Relaxed structures from a DFT study of these cases:
- the reaction O-H* + Ru(EtCp)(dmpd) → O-Ru(dmpd)* + EtCpH (Ru(EtCp)(dmpd) = (2,4-dimethylpentadienyl)(ethylcyclopentadienyl)ruthenium) on methylated amorphous SiO2 (a model of SiOCH), with 2.8 Si-CH3 and 1.4 OH per nm²
- the reaction O-H* + Ru(EtCp)(dmpd) → O-Ru(EtCp)* + Hdmpd (Ru(EtCp)(dmpd) = (2,4-dimethylpentadienyl)(ethylcyclopentadienyl)ruthenium) on methylated amorphous SiO2 (a model of SiOCH), with 2.8 Si-CH3 and 1.4 OH per nm²
- (2,4-dimethylpentadienyl)(ethylcyclopentadienyl)ruthenium adsorbed on methylated amorphous SiO2 (a model of SiOCH), with 2.8 Si-CH3 and 1.4 OH per nm²

They can include metastable forms and reference structures, such as a clean host or a free molecule. Learned potentials proposed many of the starting structures, and made any amorphous part.

A slab (C18H40O56RuSi29), relaxed in r2SCAN+rVV10 with the first 34 atoms held:
144
Lattice="12.0481 0 0 -0.1842 12.0409 0 0 0 32.5" pbc="T T F"
H 6.495 8.504 6
H 1.397 2.37 6.221
H 5.891 4.253 6.189
H 11.44 11.547 6.236
O 0.269 11.59 6.618
O 0.771 2.226 6.933
O 8.161 3.645 7.092
H 10.634 4.226 7.212
Si 6.606 3.958 7.436
Si 6.571 8.685 7.449
Si 0.771 0.764 7.654
O 7.192 10.182 7.744
H 2.94 4.14 7.884
Si 9.444 3.98 8.027
O 5.941 2.668 8.148
O 7.549 7.546 8.092
O 5.076 8.57 8.086
O 2.237 0.405 8.21
O 6.488 5.182 8.481
O 9.145 0.083 8.704
O 11.695 0.874 8.784
O 9.067 5.368 8.81
O 3.884 10.753 8.875
O 9.703 2.679 8.951
Si 7.654 6.183 8.968
Si 7.948 10.878 9
Si 3.326 0.06 9.346
Si 10.2 1.178 9.301
Si 4.285 9.267 9.312
O 8.806 9.659 9.647
O 2.968 8.441 9.835
O 6.863 11.426 10.101
O 5.329 9.28 10.562
O 2.308 11.819 10.685
Si 3.002 4.3 9.331
O 2.997 5.895 9.468
O 4.475 1.164 9.665
Si 5.362 2.521 9.669
O 4.37 3.744 9.989
O 1.785 3.609 10.153
O 7.299 6.478 10.51
Si 2.846 7.024 10.583
O 6.537 2.661 10.801
O 10.321 1.083 10.907
Si 9.205 9.49 11.215
O 1.408 6.797 11.303
O 10.682 10.039 11.489
O 11.731 3.233 11.575
O 4.139 7.027 11.577
Si 1.301 3.309 11.673
O 9.014 7.977 11.725
Si 7.091 11.471 11.712
O 9.049 3.146 11.905
Si 7.665 7.102 11.945
Si 4.965 8.4 11.914
O 7.912 0.861 12.03
Si 10.47 2.305 11.961
Si 7.57 2.425 12.031
Si 2.019 0.298 12.134
O 8.186 10.368 12.099
O 2.002 1.933 12.201
O 0.32 11.857 12.332
O 6.405 7.977 12.52
O 1.677 4.572 12.652
O 5.867 11.261 12.746
Si 1.145 6.117 12.76
O 3.96 9.245 12.849
Si 11.453 10.618 12.785
O 7.969 5.952 13.012
O 0.328 9.371 13.242
O 2.74 11.61 13.266
O 11.678 6.133 13.353
O 10.766 1.786 13.452
O 7.035 2.76 13.529
H 9.222 3.906 13.727
O 1.917 7.148 13.766
O 10.453 11.228 13.922
Si 3.355 10.267 13.954
Si 1.135 8.482 14.331
Si 5.963 11.242 14.41
Si 10.276 0.675 14.535
O 9.167 4.299 14.609
Si 8.472 5.778 14.551
O 8.69 0.923 14.704
H 4.156 3.649 14.701
H 8.277 10.356 14.706
H 7.033 9.116 14.78
O 6.164 0.731 14.927
H 1.353 1.21 14.882
Si 7.351 1.835 14.875
Si 11.247 6.538 14.911
O 9.655 6.855 14.903
O 2.282 9.469 14.881
O 4.544 10.669 14.943
H 1.028 2.972 15.08
C 7.276 10.14 15.068
O 0.013 7.907 15.345
C 1.574 2.107 15.447
H 6.216 5.408 15.418
H 2.809 4.478 15.465
C 3.558 3.701 15.618
C 7.068 6.024 15.71
H 6.751 7.068 15.68
H 1.274 11.686 15.807
C 2.913 2.366 15.864
H 11.306 4.269 15.852
O 10.878 0.88 16.003
C 11.725 5.238 16.114
H 11.812 1.057 16.236
H 0.763 5.146 16.174
H 7.277 10.196 16.16
H 4.213 4.005 16.436
C 7.333 2.724 16.482
C 3.65 1.385 16.586
H 8.246 3.29 16.645
H 6.479 3.395 16.575
H 7.335 5.786 16.741
C 1.624 11.771 16.827
H 4.633 1.681 16.937
C 3.135 0.169 17.122
H 11.367 5.518 17.109
H 7.25 1.963 17.263
H 1.256 10.966 17.458
Ru 1.746 1.74 17.59
H 4.379 10.706 17.602
H 11.256 3.201 17.86
C 3.798 11.473 18.122
C 0.022 2.832 18.46
H 1.447 4.555 18.521
H 4.674 0.097 18.643
H 4.576 3.421 18.56
C 1.218 3.537 18.796
H 11.391 0.765 18.932
H 3.173 10.968 18.859
C 0.093 1.534 19.028
H 3.772 4.853 19.201
C 4.26 3.917 19.479
C 2.044 2.671 19.585
C 1.341 1.43 19.718
H 5.15 4.166 20.059
H 1.694 0.569 20.267
C 3.328 3.013 20.274
H 3.843 2.082 20.528
H 3.086 3.495 21.229

A slab (C18H40O56RuSi29), relaxed in r2SCAN+rVV10 with the first 34 atoms held:
144
Lattice="12.0481 0 0 -0.1842 12.0409 0 0 0 32.5" pbc="T T F"
H 6.495 8.504 6
H 1.397 2.37 6.221
H 5.891 4.253 6.189
H 11.44 11.547 6.236
O 0.269 11.59 6.618
O 0.771 2.226 6.933
O 8.161 3.645 7.092
H 10.634 4.226 7.212
Si 6.606 3.958 7.436
Si 6.571 8.685 7.449
Si 0.771 0.764 7.654
O 7.192 10.182 7.744
H 2.94 4.14 7.884
Si 9.444 3.98 8.027
O 5.941 2.668 8.148
O 7.549 7.546 8.092
O 5.076 8.57 8.086
O 2.237 0.405 8.21
O 6.488 5.182 8.481
O 9.145 0.083 8.704
O 11.695 0.874 8.784
O 9.067 5.368 8.81
O 3.884 10.753 8.875
O 9.703 2.679 8.951
Si 7.654 6.183 8.968
Si 7.948 10.878 9
Si 3.326 0.06 9.346
Si 10.2 1.178 9.301
Si 4.285 9.267 9.312
O 8.806 9.659 9.647
O 2.968 8.441 9.835
O 6.863 11.426 10.101
O 5.329 9.28 10.562
O 2.308 11.819 10.685
Si 3.021 4.296 9.328
O 3.025 5.891 9.458
O 4.474 1.162 9.661
Si 5.368 2.512 9.668
O 4.387 3.743 9.992
O 1.807 3.592 10.142
O 7.309 6.459 10.518
Si 2.849 7.019 10.57
O 6.546 2.621 10.795
O 10.331 1.096 10.906
Si 9.197 9.483 11.215
O 1.398 6.775 11.26
O 11.733 3.27 11.535
O 10.671 10.036 11.498
O 4.13 7.03 11.58
Si 1.306 3.312 11.659
O 9.019 7.968 11.718
Si 7.09 11.472 11.714
Si 10.473 2.345 11.928
O 9.041 3.16 11.872
Si 4.967 8.397 11.915
Si 7.581 2.412 12.027
Si 7.676 7.091 11.952
Si 2.003 0.289 12.134
O 7.942 0.847 12.06
O 8.16 10.343 12.097
O 1.963 1.923 12.209
O 0.317 11.82 12.349
O 6.406 7.959 12.516
O 1.712 4.572 12.628
Si 1.166 6.113 12.731
O 5.855 11.285 12.74
Si 11.405 10.623 12.812
O 3.983 9.247 12.87
O 8.009 5.974 13.046
O 2.74 11.61 13.258
O 10.772 1.851 13.424
O 11.716 6.088 13.355
O 0.202 9.362 13.369
O 7.044 2.764 13.514
O 1.937 7.192 13.688
H 9.195 3.889 13.778
O 10.358 11.289 13.876
Si 3.353 10.275 13.956
Si 1.13 8.462 14.351
Si 5.953 11.262 14.404
Si 10.312 0.753 14.519
Si 8.505 5.792 14.588
H 7.09 9.141 14.643
O 9.114 4.275 14.661
H 8.27 10.443 14.71
O 8.758 1.069 14.839
O 6.215 0.737 14.936
Si 7.346 1.898 14.901
Si 11.329 6.42 14.941
O 2.261 9.49 14.875
O 9.746 6.792 14.957
C 7.273 10.146 15.026
O 4.527 10.713 14.951
H 6.209 5.646 15.446
O 0.123 7.762 15.403
H 11.41 4.087 15.749
C 7.127 6.151 15.749
H 6.934 7.226 15.747
O 11.247 0.951 15.812
H 10.219 10.042 15.881
H 0.867 4.966 16.076
C 11.825 5.046 16.057
H 7.239 10.116 16.118
C 7.112 2.856 16.448
H 6.26 3.529 16.35
H 11.028 0.481 16.642
H 7.988 3.433 16.732
H 7.365 5.858 16.773
C 10.555 9.79 16.873
H 0.583 10.606 16.908
H 11.497 5.254 17.079
H 6.883 2.147 17.245
H 8.188 0.025 17.325
C 11.838 10.073 17.412
H 8.805 8.695 17.734
H 9.226 1.376 17.927
C 9.81 9.074 17.856
C 8.889 0.36 18.085
H 10.9 1.777 18.581
C 11.893 9.528 18.729
Ru 10.31 11.065 18.66
H 6.868 10.59 18.769
H 0.46 1.03 18.936
C 11.429 0.952 19.041
C 10.633 8.91 19.016
H 9.973 6.237 19.174
H 0.693 9.566 19.397
C 8.459 11.887 19.394
C 7.215 11.09 19.675
H 11.615 6.446 19.783
C 10.561 6.618 20.012
H 6.41 11.755 20.004
C 10.287 8.108 20.229
C 10.979 0.37 20.264
C 9.439 11.987 20.428
H 9.231 8.254 20.473
H 7.371 10.338 20.451
H 10.304 6.036 20.898
H 0.718 11.934 20.963
H 10.862 8.471 21.084
C 11.95 0.046 21.368
H 9.209 11.468 21.355
H 11.472 11.194 21.923
H 12.009 0.879 22.076

A slab (C18H40O56RuSi29), relaxed in r2SCAN+rVV10 with the first 34 atoms held:
144
Lattice="12.0481 0 0 -0.1842 12.0409 0 0 0 32.5" pbc="T T F"
H 6.495 8.504 6
H 1.397 2.37 6.221
H 5.891 4.253 6.189
H 11.44 11.547 6.236
O 0.269 11.59 6.618
O 0.771 2.226 6.933
O 8.161 3.645 7.092
H 10.634 4.226 7.212
Si 6.606 3.958 7.436
Si 6.571 8.685 7.449
Si 0.771 0.764 7.654
O 7.192 10.182 7.744
H 2.94 4.14 7.884
Si 9.444 3.98 8.027
O 5.941 2.668 8.148
O 7.549 7.546 8.092
O 5.076 8.57 8.086
O 2.237 0.405 8.21
O 6.488 5.182 8.481
O 9.145 0.083 8.704
O 11.695 0.874 8.784
O 9.067 5.368 8.81
O 3.884 10.753 8.875
O 9.703 2.679 8.951
Si 7.654 6.183 8.968
Si 7.948 10.878 9
Si 3.326 0.06 9.346
Si 10.2 1.178 9.301
Si 4.285 9.267 9.312
O 8.806 9.659 9.647
O 2.968 8.441 9.835
O 6.863 11.426 10.101
O 5.329 9.28 10.562
O 2.308 11.819 10.685
Si 3.018 4.297 9.329
O 3.016 5.892 9.466
O 4.473 1.164 9.661
Si 5.368 2.513 9.672
O 4.386 3.746 9.99
O 1.804 3.596 10.145
O 7.309 6.457 10.519
Si 2.848 7.023 10.577
O 6.529 2.62 10.821
O 10.327 1.09 10.902
Si 9.197 9.481 11.214
O 1.402 6.789 11.28
O 11.724 3.271 11.527
O 10.673 10.028 11.489
O 4.13 7.033 11.585
Si 1.295 3.314 11.659
O 9.018 7.966 11.719
Si 7.09 11.469 11.715
Si 10.462 2.345 11.916
O 9.034 3.164 11.853
Si 4.967 8.4 11.917
Si 7.583 2.408 12.041
Si 7.675 7.089 11.954
Si 1.998 0.293 12.13
O 7.945 0.843 12.061
O 8.163 10.343 12.097
O 1.957 1.927 12.209
O 0.311 11.825 12.329
O 6.405 7.959 12.515
O 1.69 4.572 12.635
Si 1.161 6.117 12.743
O 5.856 11.285 12.742
Si 11.423 10.609 12.795
O 3.981 9.252 12.87
O 8.005 5.973 13.049
O 0.253 9.351 13.308
O 2.725 11.615 13.261
O 10.749 1.839 13.405
O 11.704 6.12 13.358
O 7.099 2.744 13.553
O 1.935 7.172 13.725
H 9.214 3.887 13.757
O 10.4 11.251 13.89
Si 3.352 10.283 13.955
Si 1.137 8.471 14.341
Si 5.958 11.247 14.408
Si 10.358 0.723 14.507
O 9.178 4.287 14.636
Si 8.513 5.78 14.586
H 7.014 9.093 14.637
H 8.253 10.34 14.707
O 6.247 0.718 14.949
O 8.8 0.991 14.862
Si 7.407 1.849 14.924
Si 11.316 6.458 14.94
O 2.264 9.493 14.878
O 9.731 6.808 14.969
C 7.243 10.089 15.018
O 4.519 10.731 14.951
O 0.09 7.825 15.397
H 6.235 5.523 15.456
O 11.336 0.995 15.749
H 11.461 4.131 15.742
C 7.128 6.07 15.758
H 6.885 7.135 15.769
H 0.891 5.05 16.084
C 11.847 5.099 16.06
H 7.205 10.056 16.11
H 10.553 9.613 16.317
H 1.325 11.668 16.387
H 11.326 0.405 16.533
C 7.269 2.766 16.507
H 6.379 3.394 16.534
H 8.146 3.373 16.715
H 7.389 5.778 16.776
H 9.367 10.904 16.773
H 11.504 5.287 17.081
C 10.132 10.219 17.114
H 7.167 2.016 17.296
C 1.284 11.473 17.446
H 1.453 9.243 17.575
H 9.368 0.415 17.723
H 11.092 7.814 17.794
C 1.354 10.192 18.081
H 9.412 7.497 18.209
H 1.27 1.476 18.315
C 9.993 9.553 18.369
C 1.366 0.412 18.474
C 10.293 8.084 18.486
C 10.033 0.521 18.57
Ru 11.472 11.111 18.563
H 10.267 1.559 18.795
H 10.591 7.803 19.498
C 1.312 10.381 19.498
C 9.715 10.284 19.564
C 9.741 11.705 19.707
C 1.202 11.788 19.733
H 1.108 8.36 20.091
C 1.476 9.297 20.518
H 9.721 9.71 20.487
H 1.324 0.228 20.698
H 2.55 9.149 20.688
C 9.964 0.234 21.099
H 10.537 1.161 21.114
H 8.949 0.473 21.434
H 11.766 9.704 21.708
C 0.791 9.57 21.85
H 10.219 11.582 21.819
H 1.18 10.475 22.32
H 0.947 8.743 22.544

A slab (C18H40O56RuSi29), relaxed in r2SCAN+rVV10 with the first 34 atoms held:
144
Lattice="12.0481 0 0 -0.1842 12.0409 0 0 0 32.5" pbc="T T F"
H 6.495 8.504 6
H 1.397 2.37 6.221
H 5.891 4.253 6.189
H 11.44 11.547 6.236
O 0.269 11.59 6.618
O 0.771 2.226 6.933
O 8.161 3.645 7.092
H 10.634 4.226 7.212
Si 6.606 3.958 7.436
Si 6.571 8.685 7.449
Si 0.771 0.764 7.654
O 7.192 10.182 7.744
H 2.94 4.14 7.884
Si 9.444 3.98 8.027
O 5.941 2.668 8.148
O 7.549 7.546 8.092
O 5.076 8.57 8.086
O 2.237 0.405 8.21
O 6.488 5.182 8.481
O 9.145 0.083 8.704
O 11.695 0.874 8.784
O 9.067 5.368 8.81
O 3.884 10.753 8.875
O 9.703 2.679 8.951
Si 7.654 6.183 8.968
Si 7.948 10.878 9
Si 3.326 0.06 9.346
Si 10.2 1.178 9.301
Si 4.285 9.267 9.312
O 8.806 9.659 9.647
O 2.968 8.441 9.835
O 6.863 11.426 10.101
O 5.329 9.28 10.562
O 2.308 11.819 10.685
Si 3.013 4.297 9.331
O 3.012 5.893 9.465
O 4.474 1.163 9.663
Si 5.366 2.516 9.669
O 4.38 3.744 9.99
O 1.798 3.6 10.152
O 7.307 6.466 10.515
Si 2.85 7.022 10.578
O 6.54 2.636 10.802
O 10.323 1.084 10.904
Si 9.199 9.486 11.215
O 1.409 6.789 11.286
O 11.727 3.249 11.549
O 10.672 10.042 11.49
O 4.137 7.029 11.58
Si 1.297 3.314 11.668
O 9.02 7.972 11.72
Si 7.087 11.469 11.714
Si 10.469 2.32 11.94
O 9.044 3.148 11.885
Si 4.972 8.396 11.914
Si 7.574 2.415 12.034
Si 7.678 7.092 11.951
Si 2.006 0.295 12.131
O 7.925 0.85 12.054
O 8.17 10.353 12.1
O 1.973 1.93 12.216
O 0.316 11.837 12.335
O 6.411 7.964 12.517
O 1.683 4.572 12.647
Si 1.153 6.12 12.749
O 5.857 11.271 12.744
Si 11.434 10.612 12.794
O 3.979 9.244 12.863
O 8.003 5.961 13.03
O 11.691 6.132 13.344
O 0.279 9.356 13.28
O 2.736 11.616 13.26
O 10.77 1.8 13.427
O 7.048 2.763 13.528
H 9.217 3.889 13.731
O 1.928 7.166 13.739
Si 3.353 10.274 13.947
O 10.429 11.242 13.916
Si 1.13 8.473 14.341
Si 5.955 11.252 14.409
Si 10.302 0.7 14.526
O 9.16 4.27 14.618
Si 8.497 5.764 14.572
H 7.049 9.12 14.692
H 8.266 10.389 14.747
O 8.74 0.999 14.788
O 6.199 0.736 14.927
Si 7.362 1.868 14.896
Si 11.297 6.475 14.929
O 2.264 9.493 14.871
O 4.519 10.716 14.949
H 2.543 2.601 14.96
O 9.706 6.8 14.956
C 7.256 10.129 15.053
H 6.223 5.456 15.421
O 0.053 7.853 15.375
H 3.854 1.618 15.627
C 7.091 6.045 15.72
H 6.808 7.099 15.688
H 11.426 4.156 15.756
O 11.03 0.918 15.939
C 3.062 2.323 15.884
H 0.894 5.039 15.993
C 11.852 5.119 16.036
H 11.944 0.666 16.12
H 7.207 10.12 16.144
H 2.384 11.802 16.236
H 3.513 3.233 16.284
C 7.241 2.771 16.486
H 6.323 3.356 16.543
H 8.095 3.415 16.674
H 7.343 5.801 16.753
C 1.933 0.324 16.911
C 2.083 1.752 16.875
H 11.585 5.326 17.074
H 7.201 2.012 17.272
H 5.646 0.183 17.405
H 0.585 9.589 17.484
H 2.329 9.864 17.558
C 1.43 2.589 17.833
H 1.806 3.608 17.87
H 0.367 2.524 18.017
C 1.375 10.131 18.013
C 1.115 11.612 17.958
H 4.969 10.743 18.196
H 7.466 11.059 18.35
C 5.392 11.734 18.38
H 5.064 2.599 18.674
H 11.84 0.95 18.762
Ru 2.564 1.054 18.848
C 0.562 0.227 18.989
H 1.365 9.788 19.049
C 6.783 11.602 19.006
H 7.402 0.543 19.203
C 4.65 0.474 19.256
C 4.541 1.903 19.313
H 0.142 11.643 19.847
H 6.732 11.07 19.958
C 3.623 11.991 20.289
C 3.641 2.247 20.369
H 3.49 10.944 20.519
H 3.337 3.245 20.648
C 3.187 1.045 20.969
H 2.482 0.974 21.783

A slab (C18H40O56RuSi29), relaxed in r2SCAN+rVV10 with the first 34 atoms held:
144
Lattice="12.0481 0 0 -0.1842 12.0409 0 0 0 32.5" pbc="T T F"
H 6.495 8.504 6
H 1.397 2.37 6.221
H 5.891 4.253 6.189
H 11.44 11.547 6.236
O 0.269 11.59 6.618
O 0.771 2.226 6.933
O 8.161 3.645 7.092
H 10.634 4.226 7.212
Si 6.606 3.958 7.436
Si 6.571 8.685 7.449
Si 0.771 0.764 7.654
O 7.192 10.182 7.744
H 2.94 4.14 7.884
Si 9.444 3.98 8.027
O 5.941 2.668 8.148
O 7.549 7.546 8.092
O 5.076 8.57 8.086
O 2.237 0.405 8.21
O 6.488 5.182 8.481
O 9.145 0.083 8.704
O 11.695 0.874 8.784
O 9.067 5.368 8.81
O 3.884 10.753 8.875
O 9.703 2.679 8.951
Si 7.654 6.183 8.968
Si 7.948 10.878 9
Si 3.326 0.06 9.346
Si 10.2 1.178 9.301
Si 4.285 9.267 9.312
O 8.806 9.659 9.647
O 2.968 8.441 9.835
O 6.863 11.426 10.101
O 5.329 9.28 10.562
O 2.308 11.819 10.685
Si 3.009 4.296 9.33
O 3.004 5.891 9.465
O 4.473 1.164 9.663
Si 5.365 2.518 9.669
O 4.378 3.746 9.989
O 1.796 3.592 10.148
O 7.309 6.466 10.517
Si 2.848 7.022 10.577
O 6.537 2.645 10.803
O 10.322 1.084 10.903
Si 9.197 9.489 11.218
O 1.407 6.79 11.288
O 11.727 3.251 11.548
O 10.668 10.043 11.506
O 4.138 7.027 11.575
Si 1.298 3.309 11.666
O 9.017 7.975 11.722
Si 7.087 11.473 11.714
Si 10.468 2.322 11.937
O 9.043 3.153 11.882
Si 4.969 8.395 11.913
O 7.923 0.856 12.042
Si 7.573 2.42 12.033
Si 7.675 7.094 11.953
Si 2.006 0.293 12.132
O 8.169 10.358 12.102
O 1.972 1.926 12.215
O 0.317 11.83 12.335
O 6.407 7.965 12.518
O 1.691 4.569 12.639
Si 1.161 6.113 12.749
O 5.857 11.277 12.745
Si 11.442 10.607 12.806
O 3.974 9.243 12.861
O 8.002 5.968 13.038
O 0.284 9.347 13.285
O 2.735 11.611 13.261
O 10.768 1.796 13.418
O 11.702 6.117 13.355
O 7.051 2.762 13.53
H 9.218 3.891 13.716
O 1.938 7.158 13.739
Si 3.352 10.271 13.948
O 10.458 11.235 13.952
Si 1.14 8.463 14.341
Si 5.956 11.258 14.41
Si 10.309 0.705 14.527
O 9.178 4.272 14.604
Si 8.509 5.763 14.574
H 7.041 9.125 14.728
H 8.267 10.388 14.736
O 8.731 0.969 14.75
O 6.189 0.74 14.937
Si 7.367 1.856 14.889
Si 11.308 6.463 14.937
O 2.267 9.487 14.879
O 4.526 10.703 14.946
O 9.718 6.797 14.964
C 7.26 10.141 15.06
H 6.241 5.45 15.447
O 0.069 7.838 15.38
C 7.116 6.032 15.739
H 6.838 7.088 15.727
H 11.419 4.148 15.762
O 11.015 1.005 15.925
H 2.503 0.448 15.976
H 0.889 5.029 16.041
C 11.846 5.107 16.057
H 7.224 10.159 16.152
H 11.781 0.603 16.377
H 1.63 1.952 16.48
C 7.303 2.744 16.493
H 11.568 10.289 16.512
H 6.392 3.335 16.597
H 8.169 3.379 16.654
C 2.123 1.043 16.804
H 7.384 5.773 16.764
H 11.55 5.317 17.087
H 4.096 11.553 17.247
H 7.288 1.975 17.269
H 1.999 9.593 17.358
C -0.107 10.352 17.525
H 5.056 1.039 17.612
H 0.303 2.561 17.61
H 8.988 9.3 17.797
H 9.529 11.755 17.758
C 4.286 0.341 17.954
C 2.947 1.026 17.972
C 1.196 9.959 17.98
Ru 1.089 0.038 18.43
C 0.137 1.989 18.51
C 9.732 11.154 18.648
C 8.816 9.927 18.674
H 7.765 10.225 18.681
C 11.172 10.754 18.659
H 11.156 2.04 18.86
H 4.384 12.01 18.941
C 2.473 1.527 19.223
C 1.226 10.118 19.396
C 1.127 1.896 19.53
H 9.526 11.791 19.514
H 9.002 9.318 19.562
C -0.048 10.608 19.812
H 2.064 9.897 20.04
H 3.132 1.378 20.074
H 11.7 10.84 20.824
C 0.751 2.037 20.981
H 11.766 1.722 21.136
H 0.82 3.085 21.287
H 1.398 1.448 21.634

A slab (C18H40O56RuSi29), relaxed in r2SCAN+rVV10 with the first 34 atoms held:
144
Lattice="12.0481 0 0 -0.1842 12.0409 0 0 0 32.5" pbc="T T F"
H 6.495 8.504 6
H 1.397 2.37 6.221
H 5.891 4.253 6.189
H 11.44 11.547 6.236
O 0.269 11.59 6.618
O 0.771 2.226 6.933
O 8.161 3.645 7.092
H 10.634 4.226 7.212
Si 6.606 3.958 7.436
Si 6.571 8.685 7.449
Si 0.771 0.764 7.654
O 7.192 10.182 7.744
H 2.94 4.14 7.884
Si 9.444 3.98 8.027
O 5.941 2.668 8.148
O 7.549 7.546 8.092
O 5.076 8.57 8.086
O 2.237 0.405 8.21
O 6.488 5.182 8.481
O 9.145 0.083 8.704
O 11.695 0.874 8.784
O 9.067 5.368 8.81
O 3.884 10.753 8.875
O 9.703 2.679 8.951
Si 7.654 6.183 8.968
Si 7.948 10.878 9
Si 3.326 0.06 9.346
Si 10.2 1.178 9.301
Si 4.285 9.267 9.312
O 8.806 9.659 9.647
O 2.968 8.441 9.835
O 6.863 11.426 10.101
O 5.329 9.28 10.562
O 2.308 11.819 10.685
Si 3.011 4.3 9.331
O 3.01 5.894 9.474
O 4.475 1.163 9.664
Si 5.368 2.516 9.673
O 4.378 3.743 9.99
O 1.793 3.605 10.149
O 7.302 6.47 10.513
Si 2.849 7.026 10.585
O 6.534 2.638 10.819
O 10.324 1.081 10.903
Si 9.204 9.477 11.209
O 1.41 6.799 11.299
O 10.69 10.015 11.452
O 11.724 3.249 11.553
O 4.136 7.035 11.587
Si 1.294 3.317 11.665
O 9.015 7.967 11.724
Si 7.098 11.467 11.714
Si 10.47 2.314 11.941
O 9.048 3.147 11.888
Si 4.968 8.404 11.919
O 7.933 0.85 12.049
Si 7.579 2.414 12.045
Si 7.668 7.092 11.952
Si 2.006 0.302 12.128
O 8.19 10.359 12.096
O 1.974 1.934 12.206
O 0.313 11.842 12.315
O 6.409 7.974 12.519
O 1.674 4.577 12.644
Si 11.462 10.585 12.745
Si 1.149 6.124 12.759
O 5.874 11.27 12.752
O 3.975 9.257 12.864
O 7.978 5.953 13.027
O 0.34 9.349 13.21
O 11.684 6.152 13.346
O 2.73 11.626 13.264
O 10.776 1.779 13.424
O 7.084 2.745 13.555
H 9.24 3.91 13.708
O 1.931 7.155 13.761
O 10.437 11.179 13.874
Si 3.352 10.287 13.952
Si 1.141 8.482 14.323
Si 5.968 11.245 14.418
Si 10.328 0.637 14.481
O 9.208 4.293 14.595
Si 8.493 5.765 14.564
H 8.262 10.329 14.713
O 8.776 0.941 14.78
H 2.148 3.142 14.775
H 7.012 9.094 14.758
Si 7.41 1.837 14.912
Si 11.27 6.527 14.919
O 9.675 6.84 14.926
O 2.262 9.504 14.875
O 4.525 10.725 14.948
O 6.228 0.726 14.952
C 7.258 10.112 15.066
H 3.431 2.065 15.314
O 0.017 7.92 15.339
H 6.251 5.35 15.448
H 1.729 1.59 15.509
C 2.428 2.428 15.556
C 7.093 5.984 15.73
H 6.754 7.022 15.701
O 11.188 0.814 15.842
H 11.49 4.227 15.757
H 0.868 5.211 16.123
C 11.824 5.215 16.07
H 11.639 0.05 16.211
H 7.247 10.15 16.158
C 7.396 2.705 16.526
H 2.573 11.573 16.579
H 6.484 3.275 16.699
H 8.259 3.351 16.657
H 4.422 3.753 16.72
H 7.37 5.756 16.76
C 2.411 3.104 16.898
H 11.461 5.396 17.085
H 5.076 0.737 17.201
H 0.496 10.383 17.191
H 7.435 1.918 17.285
H 0.494 2.266 17.342
C 3.547 3.838 17.359
H 2.953 10.193 17.569
C 2.47 11.177 17.591
C 1.283 2.894 17.745
H 3.445 4.817 17.809
C 0.998 11.008 17.936
H 0.508 11.984 17.998
C 4.603 0.75 18.173
C 3.409 0.038 18.516
Ru 3.107 2.224 18.731
H 0.859 10.518 18.902
C 1.216 3.184 19.142
C 5.065 1.455 19.337
H 11.739 1.673 19.446
H 5.948 2.07 19.412
H 2.618 4.85 19.438
C 2.254 3.903 19.809
C 3.135 0.311 19.893
C 0.085 2.571 19.925
H 11.312 3.288 20.023
C 4.147 1.181 20.388
H 2.114 11.975 20.462
H 0.413 2.313 20.933
H 2.212 3.858 20.895
H 4.196 1.587 21.388
